Relaxed crystal structures

Sr3Rh2Bi3 (Cmcm), relaxed in r2SCAN+rVV10:
{"group": "Cmcm", "cell": {"a": 4.735, "b": 11.744, "c": 15.984}, "sites": [["Sr", "4c", 0, 0.1406, 0.25], ["Sr", "8f", 0, 0.4228, 0.1096], ["Rh", "8f", 0, 0.2908, 0.6012], ["Bi", "4c", 0, 0.8391, 0.25], ["Bi", "8f", 0, 0.1391, 0.0359]]}

SrLa2Bi3 (P-3m1), relaxed in r2SCAN+rVV10:
{"group": "P-3m1", "cell": {"a": 4.723, "c": 11.589}, "sites": [["Sr", "1a", 0, 0, 0], ["La", "2d", "1/3", "2/3", 0.3327], ["Bi", "2d", "2/3", "1/3", 0.177], ["Bi", "1b", 0, 0, 0.5]]}

SrThBi2 (R-3m), relaxed in r2SCAN+rVV10:
{"group": "R-3m", "cell": {"a": 4.672, "c": 23.187}, "sites": [["Sr", "3a", 0, 0, 0], ["Th", "3b", 0, 0, 0.5], ["Bi", "6c", 0, 0, 0.2443]]}

SrTh2BiSb2 (P-3m1), relaxed in r2SCAN+rVV10:
{"group": "P-3m1", "cell": {"a": 4.574, "c": 11.391}, "sites": [["Sr", "1a", 0, 0, 0], ["Th", "2d", "1/3", "2/3", 0.332], ["Sb", "2d", "2/3", "1/3", 0.1789], ["Bi", "1b", 0, 0, 0.5]]}

SrTh2SiBi2 (P-3m1), relaxed in r2SCAN+rVV10:
{"group": "P-3m1", "cell": {"a": 4.488, "c": 11.382}, "sites": [["Sr", "1a", 0, 0, 0], ["Th", "2d", "1/3", "2/3", 0.3532], ["Bi", "2d", "2/3", "1/3", 0.1853], ["Si", "1b", 0, 0, 0.5]]}

SrTh2SiBiSb (P3m1), relaxed in r2SCAN+rVV10:
{"group": "P3m1", "cell": {"a": 4.472, "c": 11.303}, "sites": [["Sr", "1a", 0, 0, 0], ["Bi", "1c", "2/3", "1/3", 0.1878], ["Th", "1b", "1/3", "2/3", 0.3578], ["Si", "1a", 0, 0, 0.5055], ["Th", "1c", "2/3", "1/3", 0.6557], ["Sb", "1b", "1/3", "2/3", 0.8172]]}

SrTh2GeBiSb (P3m1), relaxed in r2SCAN+rVV10:
{"group": "P3m1", "cell": {"a": 4.486, "c": 11.301}, "sites": [["Sr", "1a", 0, 0, 0], ["Bi", "1c", "2/3", "1/3", 0.1873], ["Th", "1b", "1/3", "2/3", 0.3559], ["Ge", "1a", 0, 0, 0.5053], ["Th", "1c", "2/3", "1/3", 0.6568], ["Sb", "1b", "1/3", "2/3", 0.8172]]}

SrTh2SnBiSb (P3m1), relaxed in r2SCAN+rVV10:
{"group": "P3m1", "cell": {"a": 4.588, "c": 11.41}, "sites": [["Sr", "1a", 0, 0, 0], ["Bi", "1c", "2/3", "1/3", 0.1828], ["Th", "1b", "1/3", "2/3", 0.3436], ["Sn", "1a", 0, 0, 0.5053], ["Th", "1c", "2/3", "1/3", 0.6682], ["Sb", "1b", "1/3", "2/3", 0.8213]]}

Sr3Th6Sn2Bi3Sb4 (P31m), relaxed in r2SCAN+rVV10:
{"group": "P31m", "cell": {"a": 7.931, "c": 11.407}, "sites": [["Sr", "1a", 0, 0, 0], ["Sr", "2b", "1/3", "2/3", 0], ["Bi", "3c", 0.6679, 0, 0.1829], ["Th", "3c", 0.3359, 0, 0.3437], ["Sb", "1a", 0, 0, 0.5055], ["Sn", "2b", "1/3", "2/3", 0.5056], ["Th", "3c", 0.6642, 0, 0.6683], ["Sb", "3c", 0.3321, 0, 0.8218]]}

Sr4Th8Sn3Bi4Sb5 (P3m1), relaxed in r2SCAN+rVV10:
{"group": "P3m1", "cell": {"a": 9.161, "c": 11.41}, "sites": [["Sr", "1a", 0, 0, 0], ["Sr", "3d", 0.5, 0.5, 0.0001], ["Bi", "1b", "1/3", "2/3", 0.1813], ["Bi", "3d", 0.8338, 0.1662, 0.1834], ["Th", "1c", "2/3", "1/3", 0.3444], ["Th", "3d", 0.1679, 0.8321, 0.3433], ["Sb", "1a", 0, 0, 0.5054], ["Sn", "3d", 0.5, 0.5, 0.5055], ["Th", "1b", "1/3", "2/3", 0.6675], ["Th", "3d", 0.8322, 0.1678, 0.6684], ["Sb", "1c", "2/3", "1/3", 0.8231], ["Sb", "3d", 0.1662, 0.8338, 0.8212]]}

Sr2La2Bi3 (I213), relaxed in r2SCAN+rVV10:
{"group": "I2_13", "cell": {"a": 9.974}, "sites": [["Sr", "8a", 0.0733, 0.0733, 0.0733], ["La", "8a", 0.3201, 0.3201, 0.3201], ["Bi", "12b", 0.3822, 0, 0.25]]}

Sr4Th8Sn3Bi4Sb5 (P63mc), relaxed in r2SCAN+rVV10:
{"group": "P6_3mc", "cell": {"a": 9.162, "c": 23.168}, "sites": [["Sr", "2a", 0, 0, 0], ["Sr", "6c", 0.5, 0.5, 0], ["Bi", "2b", "1/3", "2/3", 0.0893], ["Bi", "6c", 0.8338, 0.1662, 0.0903], ["Th", "2b", "1/3", "2/3", 0.6686], ["Th", "6c", 0.1679, 0.8321, 0.1681], ["Sb", "2a", 0, 0, 0.2526], ["Sn", "6c", 0.4998, 0.5002, 0.2527], ["Th", "2b", "1/3", "2/3", 0.8373], ["Th", "6c", 0.1678, 0.8322, 0.3377], ["Sb", "2b", "1/3", "2/3", 0.4128], ["Sb", "6c", 0.8339, 0.1661, 0.4119]]}
